Relaxed structures: Sc4AlN3

The amount of Si in Sc4AlN3 was varied, by putting it in place of one Al atom in cells of 48 and 32 atoms. In each cell the atoms and the lattice relaxed.

Sc4AlN3 (P63/mmc), relaxed in PBEsol:
{"group": "P6_3/mmc", "cell": {"a": 3.171, "c": 24.76}, "sites": [["Al", "2c", "1/3", "2/3", 0.25], ["N", "2a", 0, 0, 0], ["N", "4f", "1/3", "2/3", 0.6063], ["Sc", "4e", 0, 0, 0.1519], ["Sc", "4f", "1/3", "2/3", 0.0505]]}

Sc4AlN3 (P63/mmc), relaxed in r2SCAN+rVV10:
{"group": "P6_3/mmc", "cell": {"a": 3.187, "c": 24.842}, "sites": [["Al", "2c", "1/3", "2/3", 0.25], ["N", "2a", 0, 0, 0], ["N", "4f", "1/3", "2/3", 0.6062], ["Sc", "4e", 0, 0, 0.1526], ["Sc", "4f", "1/3", "2/3", 0.0508]]}

Sc4AlN3 (P63/mmc), relaxed in HSE06:
{"group": "P6_3/mmc", "cell": {"a": 3.19, "c": 24.849}, "sites": [["Al", "2c", "1/3", "2/3", 0.25], ["N", "2a", 0, 0, 0], ["N", "4f", "1/3", "2/3", 0.6063], ["Sc", "4e", 0, 0, 0.1522], ["Sc", "4f", "1/3", "2/3", 0.0506]]}

Sc4AlN3 (P63/mmc), relaxed in HSE12s:
{"group": "P6_3/mmc", "cell": {"a": 3.186, "c": 24.813}, "sites": [["Al", "2c", "1/3", "2/3", 0.25], ["N", "2a", 0, 0, 0], ["N", "4f", "1/3", "2/3", 0.6062], ["Sc", "4e", 0, 0, 0.1523], ["Sc", "4f", "1/3", "2/3", 0.0507]]}

Si substituting for Al in Sc4AlN3 (P63/mmc), 16.7% Si, relaxed in r2SCAN:
{"group": "P-62m", "cell": {"a": 5.534, "c": 24.704}, "sites": [["Al", "2c", "1/3", "2/3", 0], ["Al", "3g", 0, 0.3335, 0.5], ["N", "2e", 0, 0, 0.3552], ["N", "4h", "1/3", "2/3", 0.3552], ["N", "6i", 0, 0.3328, 0.1412], ["N", "6i", 0, 0.6665, 0.2482], ["Sc", "2e", 0, 0, 0.1967], ["Sc", "4h", "1/3", "2/3", 0.1967], ["Sc", "6i", 0, 0.3333, 0.299], ["Sc", "6i", 0, 0.6667, 0.4016], ["Sc", "6i", 0, 0.6676, 0.0943], ["Si", "1a", 0, 0, 0]]}

Si substituting for Al in Sc4AlN3 (P63/mmc), 16.7% Si, relaxed in PBEsol:
{"group": "P-62m", "cell": {"a": 5.492, "c": 24.574}, "sites": [["Al", "2c", "1/3", "2/3", 0], ["Al", "3g", 0, 0.3334, 0.5], ["N", "2e", 0, 0, 0.3554], ["N", "4h", "1/3", "2/3", 0.3554], ["N", "6i", 0, 0.333, 0.1414], ["N", "6i", 0, 0.6666, 0.2484], ["Sc", "2e", 0, 0, 0.1973], ["Sc", "4h", "1/3", "2/3", 0.1972], ["Sc", "6i", 0, 0.3334, 0.2992], ["Sc", "6i", 0, 0.6667, 0.4014], ["Sc", "6i", 0, 0.6679, 0.0952], ["Si", "1a", 0, 0, 0]]}

Si substituting for Al in Sc4AlN3 (P63/mmc), 16.7% Si, relaxed in r2SCAN+rVV10:
{"group": "P-62m", "cell": {"a": 5.522, "c": 24.656}, "sites": [["Al", "2c", "1/3", "2/3", 0], ["Al", "3g", 0, 0.3335, 0.5], ["N", "2e", 0, 0, 0.3552], ["N", "4h", "1/3", "2/3", 0.3552], ["N", "6i", 0, 0.3328, 0.1412], ["N", "6i", 0, 0.6665, 0.2482], ["Sc", "2e", 0, 0, 0.1968], ["Sc", "4h", "1/3", "2/3", 0.1967], ["Sc", "6i", 0, 0.3333, 0.2991], ["Sc", "6i", 0, 0.6667, 0.4017], ["Sc", "6i", 0, 0.6677, 0.0943], ["Si", "1a", 0, 0, 0]]}

Si substituting for Al in Sc4AlN3 (P63/mmc), 16.7% Si, relaxed in HSE06:
{"group": "P-62m", "cell": {"a": 5.525, "c": 24.629}, "sites": [["Al", "2c", "1/3", "2/3", 0], ["Al", "3g", 0, 0.3335, 0.5], ["N", "2e", 0, 0, 0.3552], ["N", "4h", "1/3", "2/3", 0.3552], ["N", "6i", 0, 0.3326, 0.1411], ["N", "6i", 0, 0.6665, 0.2481], ["Sc", "2e", 0, 0, 0.1966], ["Sc", "4h", "1/3", "2/3", 0.1965], ["Sc", "6i", 0, 0.3333, 0.2989], ["Sc", "6i", 0, 0.6667, 0.4016], ["Sc", "6i", 0, 0.6675, 0.0941], ["Si", "1a", 0, 0, 0]]}

Si substituting for Al in Sc4AlN3 (P63/mmc), 16.7% Si, relaxed in HSE12s:
{"group": "P-62m", "cell": {"a": 5.518, "c": 24.6}, "sites": [["Al", "2c", "1/3", "2/3", 0], ["Al", "3g", 0, 0.3335, 0.5], ["N", "2e", 0, 0, 0.3551], ["N", "4h", "1/3", "2/3", 0.3551], ["N", "6i", 0, 0.3326, 0.1412], ["N", "6i", 0, 0.6665, 0.2481], ["Sc", "2e", 0, 0, 0.1965], ["Sc", "4h", "1/3", "2/3", 0.1965], ["Sc", "6i", 0, 0.3333, 0.2989], ["Sc", "6i", 0, 0.6667, 0.4015], ["Sc", "6i", 0, 0.6674, 0.0941], ["Si", "1a", 0, 0, 0]]}

Si substituting for Al in Sc4AlN3 (P63/mmc), 25% Si, relaxed in r2SCAN:
{"group": "P-6m2", "cell": {"a": 3.196, "c": 49.236}, "sites": [["Al", "1b", 0, 0, 0.5], ["Al", "2h", "1/3", "2/3", 0.2473], ["N", "2g", 0, 0, 0.1747], ["N", "2g", 0, 0, 0.3199], ["N", "2h", "1/3", "2/3", 0.0674], ["N", "2h", "1/3", "2/3", 0.4274], ["N", "2i", "2/3", "1/3", 0.121], ["N", "2i", "2/3", "1/3", 0.3737], ["Sc", "2g", 0, 0, 0.0952], ["Sc", "2g", 0, 0, 0.3993], ["Sc", "2h", "1/3", "2/3", 0.1465], ["Sc", "2h", "1/3", "2/3", 0.348], ["Sc", "2i", "2/3", "1/3", 0.0439], ["Sc", "2i", "2/3", "1/3", 0.198], ["Sc", "2i", "2/3", "1/3", 0.2966], ["Sc", "2i", "2/3", "1/3", 0.4507], ["Si", "1a", 0, 0, 0]]}

Si substituting for Al in Sc4AlN3 (P63/mmc), 25% Si, relaxed in PBEsol:
{"group": "P-6m2", "cell": {"a": 3.171, "c": 48.997}, "sites": [["Al", "1b", 0, 0, 0.5], ["Al", "2h", "1/3", "2/3", 0.2473], ["N", "2g", 0, 0, 0.1747], ["N", "2g", 0, 0, 0.32], ["N", "2h", "1/3", "2/3", 0.0675], ["N", "2h", "1/3", "2/3", 0.4274], ["N", "2i", "2/3", "1/3", 0.1211], ["N", "2i", "2/3", "1/3", 0.3737], ["Sc", "2g", 0, 0, 0.0953], ["Sc", "2g", 0, 0, 0.3992], ["Sc", "2h", "1/3", "2/3", 0.1464], ["Sc", "2h", "1/3", "2/3", 0.3481], ["Sc", "2i", "2/3", "1/3", 0.0441], ["Sc", "2i", "2/3", "1/3", 0.1977], ["Sc", "2i", "2/3", "1/3", 0.2969], ["Sc", "2i", "2/3", "1/3", 0.4504], ["Si", "1a", 0, 0, 0]]}

Si substituting for Al in Sc4AlN3 (P63/mmc), 25% Si, relaxed in r2SCAN+rVV10:
{"group": "P-6m2", "cell": {"a": 3.189, "c": 49.147}, "sites": [["Al", "1b", 0, 0, 0.5], ["Al", "2h", "1/3", "2/3", 0.2473], ["N", "2g", 0, 0, 0.1747], ["N", "2g", 0, 0, 0.32], ["N", "2h", "1/3", "2/3", 0.0674], ["N", "2h", "1/3", "2/3", 0.4273], ["N", "2i", "2/3", "1/3", 0.121], ["N", "2i", "2/3", "1/3", 0.3737], ["Sc", "2g", 0, 0, 0.0952], ["Sc", "2g", 0, 0, 0.3993], ["Sc", "2h", "1/3", "2/3", 0.1466], ["Sc", "2h", "1/3", "2/3", 0.348], ["Sc", "2i", "2/3", "1/3", 0.0438], ["Sc", "2i", "2/3", "1/3", 0.1981], ["Sc", "2i", "2/3", "1/3", 0.2966], ["Sc", "2i", "2/3", "1/3", 0.4508], ["Si", "1a", 0, 0, 0]]}

Si substituting for Al in Sc4AlN3 (P63/mmc), 25% Si, relaxed in HSE06:
{"group": "P-6m2", "cell": {"a": 3.19, "c": 49.16}, "sites": [["Al", "1b", 0, 0, 0.5], ["Al", "2h", "1/3", "2/3", 0.2473], ["N", "2g", 0, 0, 0.1747], ["N", "2g", 0, 0, 0.3199], ["N", "2h", "1/3", "2/3", 0.0674], ["N", "2h", "1/3", "2/3", 0.4274], ["N", "2i", "2/3", "1/3", 0.1211], ["N", "2i", "2/3", "1/3", 0.3736], ["Sc", "2g", 0, 0, 0.0951], ["Sc", "2g", 0, 0, 0.3992], ["Sc", "2h", "1/3", "2/3", 0.1464], ["Sc", "2h", "1/3", "2/3", 0.348], ["Sc", "2i", "2/3", "1/3", 0.0439], ["Sc", "2i", "2/3", "1/3", 0.1978], ["Sc", "2i", "2/3", "1/3", 0.2967], ["Sc", "2i", "2/3", "1/3", 0.4506], ["Si", "1a", 0, 0, 0]]}

Si substituting for Al in Sc4AlN3 (P63/mmc), 25% Si, relaxed in HSE12s:
{"group": "P-6m2", "cell": {"a": 3.186, "c": 49.082}, "sites": [["Al", "1b", 0, 0, 0.5], ["Al", "2h", "1/3", "2/3", 0.2473], ["N", "2g", 0, 0, 0.1746], ["N", "2g", 0, 0, 0.32], ["N", "2h", "1/3", "2/3", 0.0674], ["N", "2h", "1/3", "2/3", 0.4273], ["N", "2i", "2/3", "1/3", 0.121], ["N", "2i", "2/3", "1/3", 0.3736], ["Sc", "2g", 0, 0, 0.0951], ["Sc", "2g", 0, 0, 0.3993], ["Sc", "2h", "1/3", "2/3", 0.1464], ["Sc", "2h", "1/3", "2/3", 0.348], ["Sc", "2i", "2/3", "1/3", 0.0439], ["Sc", "2i", "2/3", "1/3", 0.1978], ["Sc", "2i", "2/3", "1/3", 0.2966], ["Sc", "2i", "2/3", "1/3", 0.4506], ["Si", "1a", 0, 0, 0]]}
